Crystal record: CdMgZn3STe4 (Cm)

This crystal was built from CdZn4STe4 (Imm2; itself a constructed crystal) by replacing 25% of the Zn by Mg in an ordered pattern.

How was it computed?
Structure relaxed by HSE06 in our DFT code. Relaxed separately: r2SCAN (our DFT code) and the machine-learned potential MACE-MPA-0.

Computing times, on virtual CPUs of a shared AMD EPYC server
Method | k-points | One run
HSE06 (our DFT code) | 4×4×4 | 82 s on 4 CPUs
r2SCAN (our DFT code) | 6×6×6 | 3.8 min on 1 CPU
MACE-MPA-0 | n/a | under 1 s on 1 CPU
One run is the wall time to compute the 10-atom cell from scratch, at fixed geometry with those k-points, plus any analysis of its bands, orbitals and charges, which differs between methods. Semilocal runs correct the energies, forces and stresses of HSE06 (our DFT code) for a coarse k-mesh, and a single run's time leaves them out.

Spin-orbit coupling is left out of the properties listed below, though the crystal holds Te. The formation energy's elemental references include the S8 molecule. The HSE06 k-mesh is coarse, which can put its gap about 0.05 eV off.

Where are the atoms?
The crystal is monoclinic (Cm). Its primitive cell in fractional coordinates:
a, b, c = 4.35, 6.165, 11.457 Å; α, β, γ = 74.58°, 100.94°, 90°
S 0.5002 0.7681 0.0004
Mg 0.7968 0.2555 0.5937
Zn 0.2002 0.8536 0.4004
Zn 0.5903 0.4627 0.1807
Zn 0.4105 0.639 0.821
Cd 0.0018 0.9989 0.0036
Te 0.9037 0.399 0.8074
Te 0.1003 0.2046 0.2006
Te 0.6913 0.6156 0.3825
Te 0.3048 0.9741 0.6096

What does the calculation predict?
Method | Band gap (eV) | Formation energy (eV/atom) | Volume per atom (Å³) | Bulk modulus (GPa)
HSE06 | 2.07 | −0.732 | 29.04 | n/a
r2SCAN | 1.69 | −0.710 | 28.76 | n/a
MACE-MPA-0 | n/a | −0.606 | 29.85 | 44

In HSE06 the gap is direct. Local-orbital LDA in the program CP2K disagrees on the band gap, giving 0.94 eV. PBEsol in our DFT code disagrees on the band gap, giving 1.14 eV.

What is known of its stability?
At 0 K, HSE06 finds no imaginary vibration at the zone centre. Its HSE06 energy of mixing from CdZn4STe4 and CdMg4STe4 in the Imm2 structure is +13 meV/atom.